Relaxed structures: R-3 Zn2SiO4(21-31) on F-43m CdSe(111)A

1 cell of Zn2SiO4(21-31) on 8 of CdSe(111)A, with [1-10-1] along [10-1]; the film is strained by +3.5% and −1.5% in the plane and −1.2% along its normal. The learned potential PET-MAD placed the film on the substrate, for up to three pairs of terminations. DFT then relaxed up to 6 Å on each side of the interface, with the rest of the substrate held and the rest of the film rigid, and the same atoms of each slab alone.

The interface (56 Cd, 120 O, 56 Se, 30 Si and 60 Zn atoms), relaxed in r2SCAN+rVV10:
322
Lattice="8.6421 0 0 0 14.9686 0 0 0 57.6" pbc="T T F"
Cd 6.511 1.247 6.965
Cd 2.19 8.731 6.965
Se 6.486 6.238 7.778
Se 2.165 13.723 7.778
Se 4.425 2.437 7.988
Se 8.568 2.449 8.007
Se 2.168 6.333 7.986
Se 0.104 9.921 7.988
Se 4.247 9.933 8.007
Se 6.489 13.817 7.986
Cd 2.185 3.738 8.676
Cd 6.506 11.222 8.676
Cd 6.49 3.948 8.973
Cd 4.502 7.378 8.974
Cd 8.477 7.38 8.966
Cd 2.169 11.432 8.973
Cd 0.181 14.862 8.974
Cd 4.156 14.864 8.966
Se 2.161 3.742 11.392
Se 6.482 11.227 11.392
Se 6.481 3.747 11.593
Se 4.323 7.482 11.592
Se 8.639 7.481 11.588
Se 2.16 11.231 11.593
Se 0.002 14.966 11.592
Se 4.318 14.966 11.588
Cd 2.16 1.247 12.408
Cd 6.482 1.247 12.408
Cd 0 4.989 12.408
Cd 4.321 4.989 12.408
Cd 2.16 8.732 12.408
Cd 6.482 8.732 12.408
Cd 0 12.474 12.408
Cd 4.321 12.474 12.408
Se 2.16 1.247 15.054
Se 6.482 1.247 15.054
Se 0 4.989 15.054
Se 4.321 4.989 15.054
Se 2.16 8.732 15.054
Se 6.482 8.732 15.054
Se 0 12.474 15.054
Se 4.321 12.474 15.054
Cd 0 2.495 15.936
Cd 4.321 2.495 15.936
Cd 2.16 6.237 15.936
Cd 6.482 6.237 15.936
Cd 0 9.979 15.936
Cd 4.321 9.979 15.936
Cd 2.16 13.721 15.936
Cd 6.482 13.721 15.936
Se 0 2.495 18.582
Se 4.321 2.495 18.582
Se 2.16 6.237 18.582
Se 6.482 6.237 18.582
Se 0 9.979 18.582
Se 4.321 9.979 18.582
Se 2.16 13.721 18.582
Se 6.482 13.721 18.582
Cd 0 0 19.464
Cd 4.321 0 19.464
Cd 2.16 3.742 19.464
Cd 6.482 3.742 19.464
Cd 0 7.484 19.464
Cd 4.321 7.484 19.464
Cd 2.16 11.226 19.464
Cd 6.482 11.226 19.464
Se 0 0 22.11
Se 4.321 0 22.11
Se 2.16 3.742 22.11
Se 6.482 3.742 22.11
Se 0 7.484 22.11
Se 4.321 7.484 22.11
Se 2.16 11.226 22.11
Se 6.482 11.226 22.11
Cd 2.16 1.247 22.992
Cd 6.482 1.247 22.992
Cd 0 4.989 22.992
Cd 4.321 4.989 22.992
Cd 2.16 8.732 22.992
Cd 6.482 8.732 22.992
Cd 0 12.474 22.992
Cd 4.321 12.474 22.992
Se 6.484 1.22 25.64
Se 4.269 5.004 25.65
Se 6.528 8.663 25.575
Se 2.051 8.795 25.554
Se 4.391 12.498 25.633
Se 0.014 12.652 25.621
Se 2.223 1.102 25.718
Se 0.022 4.992 25.698
Cd 4.33 9.936 26.209
Cd 0.049 2.422 26.372
Cd 8.574 10.153 26.353
Cd 4.34 2.495 26.461
Cd 2.178 6.373 26.527
Cd 6.444 6.189 26.577
Cd 2.242 13.519 26.783
Cd 6.488 13.737 26.755
Se 4.08 9.614 28.767
Se 8.361 10.267 28.948
Se 0.055 2.613 29.115
Se 4.556 2.561 29.181
Se 2.146 6.625 29.185
Se 6.141 6.561 29.181
Cd 8.422 7.735 29.198
Cd 2.287 4 29.29
Se 6.551 13.783 29.338
Cd 5.86 11.308 29.449
Se 2.073 13.411 29.455
Cd 4.253 14.927 29.762
Cd 2.06 10.739 30.138
Cd 7.256 4.476 30.215
Zn 3.867 7.913 30.673
Zn 0.428 1.481 31.153
Zn 4.408 3.332 31.521
O 2.675 4.151 31.463
O 0.001 14.734 31.531
O 5.924 10.459 31.584
O 3.362 9.571 31.662
O 0.199 5.077 31.764
O 3.534 0.053 31.949
O 5.783 4.662 31.89
Zn 2.702 13.257 31.899
O 0.653 10.337 31.978
Zn 7.586 11.158 32.16
O 4.106 6.786 32.328
Si 1.402 4.19 32.442
Si 4.52 10.411 32.419
O 0.86 2.658 32.646
Zn 8.462 6.651 32.674
O 4.049 11.981 32.675
Si 5.402 5.914 32.837
Si 8.523 13.987 32.934
O 6.643 6.988 33.024
O 7.291 12.889 32.956
O 4.456 2.259 33.124
O 1.062 7.952 33.246
O 1.268 13.131 33.175
Si 3.912 0.738 33.365
Si 0.781 9.568 33.402
Zn 5.446 12.987 33.65
Zn 2.678 6.766 33.673
O 1.815 4.976 33.831
O 4.847 9.644 33.832
O 8.304 0.136 34.11
O 7.905 9.845 34.059
O 5.106 14.845 34.085
Zn 6.402 8.58 34.161
Zn 0.917 1.596 34.299
O 5.07 5.293 34.325
O 2.654 0.743 34.409
O 1.844 10.238 34.427
Zn 4.925 3.362 34.65
Zn 1.734 12.159 34.785
Zn 6.644 0.6 34.99
Zn 3.437 9.389 35.144
O 5.718 12.037 35.347
O 6.492 2.496 35.424
O 3.131 7.497 35.42
Zn 7.423 11.135 35.518
O 0.449 2.971 35.612
Zn 1.938 4.215 35.657
O 0.11 12.515 35.843
O 3.251 12.878 35.765
O 3.559 3.206 36.026
Zn 5.817 5.961 36.003
O 6.448 7.824 35.972
Zn 2.806 14.739 36.099
Si 7.649 3.161 36.36
Si 4.484 12.008 36.411
O 7.289 4.748 36.614
O 3.996 10.473 36.633
O 7.046 14.526 36.568
O 1.69 5.739 36.847
Si 2.929 6.814 36.903
Si 8.428 13.718 36.897
O 1.024 14.794 36.951
O 4.065 0.814 37.19
O 4.313 6.01 37.235
O 7.362 10.059 37.166
Si 3.713 2.401 37.443
Si 6.863 8.526 37.393
Zn 8.553 5.789 37.7
O 7.805 2.353 37.771
O 4.929 12.693 37.826
Zn 5.521 14.557 37.782
O 2.61 7.998 37.974
O 8.085 7.648 38.057
Zn 0.784 1.339 38.169
O 2.272 2.584 38.199
Zn 3.912 9.419 38.281
O 4.865 3.084 38.374
O 8.241 13.006 38.36
O 5.62 8.503 38.454
Zn 7.908 11.122 38.697
Zn 4.713 4.971 38.831
Zn 0.988 8.348 39.009
Zn 6.434 2.196 39.14
O 0.08 4.817 39.384
O 6.103 0.311 39.476
O 0.832 10.233 39.47
Zn 1.787 3.899 39.556
O 3.424 10.738 39.634
Zn 4.917 11.976 39.67
O 6.258 5.673 39.784
O 3.089 5.32 39.864
O 0.776 0.621 40.012
Zn 5.788 7.53 40.137
O 6.542 10.969 40.07
Zn 0.178 13.728 40.056
Si 7.479 4.792 40.446
Si 1.987 10.918 40.397
O 1.388 7.313 40.606
O 6.981 3.259 40.671
O 1.632 12.503 40.652
Si 2.771 6.504 40.935
O 4.675 13.494 40.885
Si 5.914 14.569 40.941
O 4.009 7.58 40.989
O 1.705 2.845 41.204
O 7.05 8.569 41.228
O 7.298 13.765 41.273
Si 1.206 1.312 41.431
Si 6.697 10.155 41.481
Zn 2.895 13.544 41.738
Zn 8.505 7.344 41.821
O 2.148 10.108 41.809
O 7.914 5.479 41.864
O 5.595 0.784 42.012
O 2.427 0.434 42.095
Zn 3.769 9.094 42.207
O 5.257 10.339 42.237
Zn 6.896 2.206 42.319
O 2.584 5.792 42.398
O 7.85 10.839 42.412
O 8.605 1.289 42.492
Zn 2.251 3.908 42.735
Zn 7.698 12.725 42.869
Zn 3.973 1.134 43.047
Zn 0.776 9.95 43.178
O 3.064 12.572 43.422
O 3.817 3.019 43.508
O 0.446 8.066 43.514
Zn 4.772 11.654 43.595
O 6.409 3.524 43.672
Zn 7.902 4.763 43.708
O 0.601 13.428 43.822
O 6.073 13.075 43.902
O 0.884 3.755 44.108
Zn 3.163 6.514 44.094
O 3.76 8.376 44.05
Zn 0.131 0.317 44.175
Si 4.972 3.704 44.435
Si 1.822 12.547 44.484
O 4.373 0.099 44.645
O 4.617 5.289 44.69
O 1.323 11.014 44.709
O 7.66 6.28 44.923
O 6.994 0.366 45.027
Si 0.257 7.355 44.979
Si 5.755 14.259 44.973
O 4.69 10.6 45.242
O 1.393 1.355 45.266
O 1.64 6.551 45.311
Si 1.04 2.942 45.519
Si 4.19 9.067 45.469
O 5.085 2.868 45.826
Zn 5.878 6.346 45.771
Zn 2.845 0.107 45.863
O 2.275 13.204 45.922
O 8.598 8.563 46.025
O 5.442 8.209 46.103
Zn 6.717 1.917 46.224
O 8.213 3.117 46.192
Zn 1.265 9.96 46.34
O 2.168 3.634 46.454
O 5.577 13.574 46.453
O 2.967 9.036 46.558
Zn 5.23 11.669 46.789
Zn 2.021 5.518 46.921
Zn 6.975 9.003 47.022
Zn 3.705 2.691 47.173
O 6.014 5.244 47.384
O 6.893 10.903 47.411
Zn 7.826 4.484 47.504
O 3.456 0.81 47.56
O 0.827 11.285 47.697
O 0.378 5.963 47.843
Zn 2.377 12.421 47.783
O 3.592 6.2 47.855
Zn 6.325 14.475 48.01
O 6.586 1.421 48.138
Zn 3.005 8.021 48.251
O 3.997 11.452 48.305
Si 8.003 11.553 48.427
Si 4.773 5.242 48.458
O 7.368 7.964 48.605
O 7.718 13.186 48.604
O 4.16 3.764 48.708
Si 0.008 7.013 49.042
O 2.173 13.972 49.013
Si 3.368 0.14 49.054
O 8.151 3.422 49.089
O 1.291 8.031 49.195
O 4.448 8.895 49.262
O 4.82 14.336 49.315
Zn 0.385 14.425 49.43
Si 7.344 2.067 49.486
Zn 5.83 7.645 49.639
Si 4.027 10.435 49.678
O 5.365 5.792 49.881
Zn 0.945 9.812 49.927
O 8.055 10.841 49.853
Zn 5.132 12.752 50.097
O 8.144 0.866 50.165
O 3.167 1.244 50.184
Zn 4.489 2.509 50.169
Zn 7.127 4.695 50.305
O 2.589 10.512 50.328
O 8.155 6.272 50.383
O 6.282 2.8 50.564
O 5.167 11.075 50.64

The strained slab of R-3 Zn2SiO4(21-31) alone (120 O, 30 Si and 60 Zn atoms), relaxed in r2SCAN+rVV10:
210
Lattice="8.6421 0 0 0 14.9686 0 0 0 33.6" pbc="T T F"
O 3.502 10 7.109
O 2.404 3.308 7.181
Zn 1.573 1.417 7.447
O 6.086 10.58 7.428
O 0.526 14.821 7.356
Zn 4.203 3.592 7.561
O 5.528 4.858 7.556
O 0.536 5.242 7.569
Zn 3.552 8.318 7.634
Zn 7.737 11.276 7.82
O 3.318 0.312 7.86
O 0.613 10.226 7.874
Si 4.643 10.639 8.075
Zn 2.849 13.434 8.089
Si 1.34 4.043 8.252
Zn 8.296 6.656 8.293
O 3.87 6.74 8.42
O 4.217 12.175 8.497
O 7.387 13.058 8.537
O 0.529 2.692 8.654
Si 5.318 5.96 8.684
O 6.513 7.098 8.728
Si 0.032 14.069 8.692
O 4.508 2.35 9.034
O 0.964 7.887 9.123
O 1.308 13.103 9.117
Si 3.91 0.865 9.282
Si 0.674 9.52 9.302
O 4.681 9.613 9.437
Zn 5.675 13.059 9.479
O 2.101 4.689 9.598
Zn 2.36 6.602 9.729
O 8.316 0.139 9.904
O 5.094 14.881 9.889
Zn 6.303 8.65 9.956
O 7.854 9.786 10.041
Zn 0.858 1.628 10.235
O 5.226 5.296 10.178
O 1.784 10.169 10.318
O 2.665 0.86 10.35
Zn 4.996 3.408 10.567
Zn 1.702 12.071 10.706
Zn 6.669 0.592 10.819
Zn 3.442 9.403 10.954
O 5.71 12.04 11.172
O 6.537 2.476 11.287
O 3.112 7.495 11.281
Zn 7.41 11.116 11.397
Zn 1.983 4.184 11.518
O 0.485 2.991 11.555
O 3.233 12.867 11.629
O 0.082 12.509 11.705
O 6.411 7.866 11.814
O 3.608 3.228 11.908
Zn 5.837 5.998 11.878
Zn 2.804 14.729 11.965
Si 7.66 3.166 12.237
Si 4.484 12.012 12.26
O 7.045 14.523 12.428
O 7.288 4.745 12.474
O 3.995 10.47 12.492
O 1.689 5.736 12.706
Si 2.928 6.811 12.762
Si 8.427 13.715 12.756
O 1.023 14.791 12.81
O 4.064 0.811 13.049
O 7.361 10.056 13.025
O 4.312 6.007 13.094
Si 3.712 2.398 13.302
Si 6.862 8.523 13.252
O 7.804 2.35 13.63
Zn 8.552 5.786 13.56
Zn 5.52 14.554 13.642
O 4.928 12.689 13.685
O 2.609 7.995 13.833
O 8.084 7.645 13.916
Zn 0.783 1.336 14.028
O 2.271 2.581 14.059
Zn 3.911 9.416 14.14
O 4.865 3.081 14.234
O 8.24 13.003 14.22
O 5.62 8.499 14.313
Zn 7.908 11.118 14.557
Zn 4.712 4.967 14.69
Zn 0.987 8.345 14.869
Zn 6.433 2.192 15
O 0.079 4.814 15.243
O 6.102 0.308 15.336
O 0.831 10.229 15.329
Zn 1.786 3.896 15.416
O 3.423 10.734 15.494
Zn 4.916 11.973 15.53
O 6.257 5.67 15.643
O 3.088 5.317 15.723
O 0.775 0.618 15.872
O 6.541 10.965 15.929
Zn 0.177 13.725 15.915
Zn 5.788 7.527 15.996
Si 7.478 4.789 16.305
Si 1.986 10.915 16.257
O 6.98 3.256 16.531
O 1.388 7.309 16.466
O 1.631 12.5 16.512
O 4.674 13.491 16.744
Si 2.77 6.501 16.794
O 4.008 7.577 16.848
Si 5.913 14.566 16.8
O 1.704 2.842 17.063
O 7.049 8.565 17.087
O 7.297 13.762 17.133
Si 1.205 1.309 17.29
Si 6.697 10.152 17.34
Zn 2.894 13.541 17.598
O 7.913 5.476 17.724
Zn 8.505 7.34 17.68
O 2.147 10.105 17.669
O 5.594 0.781 17.871
O 2.426 0.431 17.954
Zn 3.768 9.09 18.067
O 5.256 10.335 18.097
Zn 6.896 2.202 18.178
O 2.583 5.789 18.258
O 7.849 10.836 18.272
O 8.604 1.286 18.351
Zn 2.25 3.905 18.595
Zn 7.697 12.722 18.728
Zn 3.972 1.131 18.907
Zn 0.776 9.947 19.038
O 3.064 12.569 19.281
O 3.816 3.016 19.368
O 0.445 8.062 19.374
O 6.408 3.52 19.532
Zn 4.771 11.65 19.454
Zn 7.901 4.759 19.568
O 0.6 13.424 19.681
O 6.073 13.072 19.761
O 3.76 8.373 19.91
Zn 0.13 0.313 20.034
O 0.884 3.751 19.968
Zn 3.162 6.511 19.953
Si 4.971 3.701 20.295
Si 1.821 12.544 20.343
O 4.372 0.096 20.504
O 4.616 5.286 20.55
O 1.323 11.011 20.569
O 7.659 6.277 20.783
Si 0.256 7.352 20.838
Si 5.755 14.256 20.833
O 6.993 0.363 20.886
O 1.392 1.352 21.125
O 4.689 10.597 21.101
O 1.64 6.548 21.171
Si 4.19 9.064 21.328
Si 1.039 2.938 21.378
Zn 5.878 6.343 21.63
Zn 2.844 0.103 21.722
O 5.085 2.865 21.685
O 2.274 13.201 21.781
O 8.597 8.56 21.884
O 5.441 8.206 21.962
Zn 6.716 1.914 22.083
O 8.212 3.114 22.051
Zn 1.264 9.957 22.2
O 2.167 3.631 22.313
O 5.577 13.57 22.313
O 2.966 9.033 22.417
Zn 5.229 11.666 22.648
Zn 2.02 5.515 22.78
Zn 6.974 9 22.881
Zn 3.704 2.688 23.032
O 6.014 5.241 23.244
O 6.892 10.9 23.271
O 3.455 0.806 23.419
Zn 7.825 4.481 23.363
O 0.827 11.282 23.556
Zn 2.377 12.418 23.642
O 0.377 5.96 23.702
O 3.591 6.197 23.715
Zn 6.325 14.472 23.869
O 6.585 1.418 23.997
Zn 3.004 8.018 24.11
O 3.996 11.448 24.164
Si 4.772 5.239 24.317
Si 8.002 11.55 24.286
O 7.367 7.961 24.464
O 7.718 13.182 24.464
O 4.16 3.761 24.568
Si 3.368 0.137 24.913
O 8.15 3.419 24.948
Si 0.007 7.01 24.901
O 2.172 13.969 24.873
O 1.29 8.028 25.054
O 4.447 8.892 25.121
O 4.82 14.333 25.174
Si 7.343 2.064 25.345
Zn 0.384 14.422 25.289
Zn 5.829 7.641 25.498
Si 4.026 10.432 25.537
O 5.364 5.789 25.74
O 8.054 10.837 25.712
Zn 0.945 9.808 25.787
O 8.143 0.863 26.025
O 3.166 1.24 26.043
Zn 4.489 2.506 26.028
Zn 5.132 12.749 25.956
Zn 7.127 4.692 26.164
O 8.154 6.269 26.242
O 2.588 10.509 26.187
O 6.281 2.796 26.423
O 5.166 11.072 26.5

The interface (56 Cd, 120 O, 56 Se, 30 Si and 60 Zn atoms), relaxed in r2SCAN+rVV10:
322
Lattice="8.6421 0 0 0 14.9686 0 0 0 57.6" pbc="T T F"
Se 4.333 2.441 6.926
Se 2.122 6.269 6.929
Se 6.547 6.274 6.93
Se 0.011 9.925 6.926
Se 2.226 13.759 6.93
Se 6.443 13.754 6.929
Cd 4.337 0.007 7.998
Cd 2.609 3.998 8.024
Cd 6.061 3.998 8.017
Cd 4.332 6.992 8.018
Cd 0.016 7.491 7.998
Cd 1.74 11.482 8.017
Cd 6.93 11.482 8.024
Cd 0.011 14.476 8.018
Se 0.007 0.017 10.609
Se 2.156 3.742 10.612
Se 6.495 3.741 10.611
Se 4.328 7.502 10.609
Se 2.174 11.225 10.611
Se 6.477 11.226 10.612
Se 4.327 0.004 10.654
Se 0.006 7.488 10.654
Cd 2.181 1.246 11.501
Cd 6.474 1.244 11.5
Cd 0.003 5.009 11.501
Cd 4.327 4.996 11.515
Cd 2.153 8.728 11.5
Cd 6.502 8.73 11.501
Cd 0.006 12.48 11.515
Cd 4.324 12.493 11.501
Se 2.16 1.247 14.15
Se 6.482 1.247 14.15
Se 0 4.989 14.15
Se 4.321 4.989 14.15
Se 2.16 8.732 14.15
Se 6.482 8.732 14.15
Se 0 12.474 14.15
Se 4.321 12.474 14.15
Cd 0 2.495 15.032
Cd 4.321 2.495 15.032
Cd 2.16 6.237 15.032
Cd 6.482 6.237 15.032
Cd 0 9.979 15.032
Cd 4.321 9.979 15.032
Cd 2.16 13.721 15.032
Cd 6.482 13.721 15.032
Se 0 2.495 17.678
Se 4.321 2.495 17.678
Se 2.16 6.237 17.678
Se 6.482 6.237 17.678
Se 0 9.979 17.678
Se 4.321 9.979 17.678
Se 2.16 13.721 17.678
Se 6.482 13.721 17.678
Cd 0 0 18.561
Cd 4.321 0 18.561
Cd 2.16 3.742 18.561
Cd 6.482 3.742 18.561
Cd 0 7.484 18.561
Cd 4.321 7.484 18.561
Cd 2.16 11.226 18.561
Cd 6.482 11.226 18.561
Se 0 0 21.207
Se 4.321 0 21.207
Se 2.16 3.742 21.207
Se 6.482 3.742 21.207
Se 0 7.484 21.207
Se 4.321 7.484 21.207
Se 2.16 11.226 21.207
Se 6.482 11.226 21.207
Cd 2.16 1.247 22.089
Cd 6.482 1.247 22.089
Cd 0 4.989 22.089
Cd 4.321 4.989 22.089
Cd 2.16 8.732 22.089
Cd 6.482 8.732 22.089
Cd 0 12.474 22.089
Cd 4.321 12.474 22.089
Se 2.16 1.247 24.735
Se 6.482 1.247 24.735
Se 0 4.989 24.735
Se 4.321 4.989 24.735
Se 2.16 8.732 24.735
Se 6.482 8.732 24.735
Se 0 12.474 24.735
Se 4.321 12.474 24.735
Cd 0 2.497 25.257
Cd 0.009 9.955 25.367
Cd 4.326 9.935 25.574
Cd 6.489 13.733 25.571
Cd 2.156 6.209 25.707
Cd 2.16 13.722 25.674
Cd 6.477 6.238 25.786
Cd 4.309 2.563 25.856
Se 8.538 9.889 27.925
Se 6.238 14.239 28.145
Cd 6.503 11.623 28.249
Se 2.193 6.467 28.255
Se 4.411 10.047 28.261
Se 1.81 13.749 28.285
Se 6.414 6.265 28.396
Cd 2.069 11.169 28.436
Se 4.244 2.656 28.546
Cd 8.61 7.466 29.079
Cd 3.905 0.074 29.162
Cd 6.609 3.759 29.294
Se 0.215 2.313 29.439
Cd 2.289 4.265 29.677
Cd 8.21 14.692 30.064
Cd 5.068 8.491 30.319
Se 7.713 11.971 30.53
Se 4.009 6.198 30.964
O 0.395 8.25 31.201
Zn 1.176 12.316 31.409
O 1.355 14.182 31.446
O 3.885 14.91 31.434
O 6.568 4.077 31.481
Zn 2.211 7.729 31.638
O 3.37 9.332 31.65
Zn 0.611 2.627 31.831
O 6.579 9.222 31.818
O 1.452 4.399 31.928
Zn 5.993 5.869 32.042
O 7.174 14.664 32.123
Zn 5.472 0.513 32.281
Zn 6.352 11.118 32.293
Si 2.503 14.899 32.321
Si 7.892 8.407 32.361
O 2.037 1.462 32.678
O 7.395 6.908 32.775
O 1.918 11.261 32.758
Si 6.455 3.32 32.907
Si 3.282 10.356 32.883
O 4.547 11.408 32.941
O 5.195 2.28 32.992
O 7.833 2.501 33.173
O 1.972 6.706 33.31
Si 1.743 5.092 33.367
O 7.432 12.279 33.594
Si 7.262 13.903 33.567
Zn 3.353 2.463 33.699
O 8.464 9.186 33.718
O 2.768 14.042 33.706
O 6.172 4.582 33.949
Zn 0.315 11.055 33.899
O 3.024 4.327 34.073
O 5.734 14.279 34.145
Zn 4.304 12.92 34.161
O 3.203 9.57 34.322
O 0.508 4.87 34.43
Zn 7.578 5.922 34.452
O 8.386 14.589 34.522
Zn 2.858 7.688 34.695
Zn 8.305 1.549 34.79
Zn 4.567 4.949 35.025
Zn 1.414 13.763 35.11
O 3.62 1.464 35.375
O 4.442 6.841 35.454
O 1.085 11.87 35.479
Zn 5.31 0.566 35.598
Zn 8.519 8.571 35.628
O 7.042 7.319 35.681
O 6.674 1.929 35.85
O 1.153 2.237 35.824
Zn 3.761 10.319 36.026
O 4.361 12.197 35.999
O 1.485 7.567 36.075
Zn 0.76 4.088 36.179
Si 5.586 7.517 36.4
Si 2.403 1.392 36.452
O 4.983 3.909 36.603
O 5.226 9.099 36.649
O 1.933 14.824 36.668
Si 6.365 3.1 36.932
O 8.27 10.09 36.882
Si 0.866 11.165 36.938
O 7.604 4.176 36.986
O 2.002 5.165 37.225
O 5.3 14.41 37.201
O 2.25 10.361 37.27
Si 4.8 12.877 37.428
Si 1.65 6.752 37.478
Zn 6.49 10.14 37.735
Zn 3.458 3.94 37.817
O 5.742 6.704 37.806
O 2.867 2.075 37.861
O 0.547 12.349 38.008
O 6.022 11.999 38.092
Zn 7.363 5.69 38.204
O 0.209 6.935 38.234
Zn 1.849 13.77 38.315
O 6.178 2.388 38.395
O 2.803 7.435 38.409
O 3.558 12.853 38.489
Zn 5.846 0.504 38.732
Zn 2.65 9.322 38.865
Zn 7.567 12.699 39.044
Zn 4.371 6.546 39.175
O 6.659 9.168 39.419
O 4.04 4.662 39.511
O 7.411 14.583 39.505
Zn 8.367 8.25 39.591
O 1.361 0.12 39.669
Zn 2.854 1.359 39.705
O 4.195 10.024 39.819
O 1.026 9.671 39.898
O 7.355 4.972 40.047
O 4.479 0.351 40.105
Zn 6.758 3.11 40.091
Zn 3.726 11.881 40.172
Si 8.566 0.3 40.432
Si 5.416 9.143 40.48
O 7.968 11.663 40.641
O 8.211 1.885 40.687
O 4.918 7.61 40.706
O 2.612 2.876 40.92
Si 3.851 3.951 40.976
Si 0.708 10.855 40.97
O 1.946 11.931 41.024
O 8.284 7.196 41.239
O 5.235 3.147 41.308
O 4.987 12.919 41.263
Si 7.785 5.663 41.466
Si 4.635 14.506 41.516
Zn 0.832 2.926 41.773
O 0.085 14.459 41.844
O 5.851 9.83 41.899
Zn 6.443 11.694 41.855
O 3.532 5.135 42.047
O 0.364 4.785 42.13
Zn 1.706 13.444 42.242
O 3.194 14.689 42.272
O 5.787 0.221 42.447
Zn 4.834 6.557 42.353
O 0.521 10.143 42.433
O 6.543 5.639 42.527
Zn 0.188 8.258 42.77
Zn 5.635 2.108 42.904
Zn 1.91 5.485 43.082
Zn 7.356 14.301 43.213
O 1.002 1.954 43.457
O 1.754 7.37 43.543
O 7.025 12.416 43.549
Zn 2.709 1.036 43.629
O 4.346 7.874 43.707
Zn 5.839 9.113 43.743
O 4.011 2.457 43.937
O 7.18 2.81 43.857
O 7.464 8.105 44.143
Zn 1.1 10.865 44.129
O 1.698 12.727 44.085
Zn 6.711 4.667 44.21
Si 8.401 1.929 44.518
Si 2.909 8.055 44.47
O 7.903 0.396 44.744
O 2.31 4.449 44.679
O 2.554 9.64 44.725
Si 3.693 3.641 45.008
O 5.597 10.631 44.958
Si 6.836 11.706 45.014
O 4.931 4.717 45.062
O 7.972 5.705 45.301
O 8.22 10.902 45.346
O 2.627 14.951 45.277
Si 2.128 13.418 45.504
Si 7.62 7.292 45.554
Zn 3.816 10.697 45.806
Zn 0.782 4.457 45.897
O 3.023 7.219 45.861
O 0.212 2.587 45.956
O 3.379 12.56 46.137
O 6.535 12.914 46.06
O 6.15 7.468 46.227
Zn 4.654 6.268 46.259
Zn 7.844 14.311 46.375
O 3.514 2.956 46.488
O 0.105 7.985 46.489
O 0.904 13.387 46.593
Zn 3.167 1.052 46.824
Zn 8.6 9.869 46.956
Zn 4.912 13.354 47.057
Zn 1.643 7.042 47.208
O 4.83 0.285 47.446
O 3.952 9.595 47.419
Zn 5.763 8.835 47.539
O 1.393 5.16 47.594
O 7.407 0.667 47.731
Zn 0.315 1.803 47.817
O 6.957 10.314 47.878
O 1.529 10.551 47.89
Zn 4.263 3.857 48.044
O 4.523 5.772 48.172
O 1.934 0.834 48.34
Zn 0.942 12.372 48.285
Si 5.94 0.936 48.461
Si 2.71 9.593 48.493
O 5.656 2.568 48.639
O 5.305 12.315 48.64
O 2.098 8.115 48.743
O 0.111 3.354 49.048
Si 1.306 4.491 49.089
O 6.088 7.773 49.124
Si 6.588 11.364 49.076
O 7.87 12.382 49.229
O 2.758 3.718 49.35
O 2.385 13.246 49.296
Zn 6.964 3.808 49.464
Si 5.281 6.418 49.521
Zn 3.767 11.995 49.674
Si 1.964 14.786 49.713
O 5.992 0.223 49.888
O 3.302 10.143 49.916
Zn 7.525 14.162 49.962
Zn 3.07 2.135 50.132
O 6.081 5.217 50.2
O 1.104 5.594 50.219
Zn 2.427 6.86 50.204
Zn 5.065 9.046 50.34
O 6.093 10.623 50.417
O 0.526 14.863 50.362
O 4.219 7.15 50.598
O 3.104 0.458 50.675
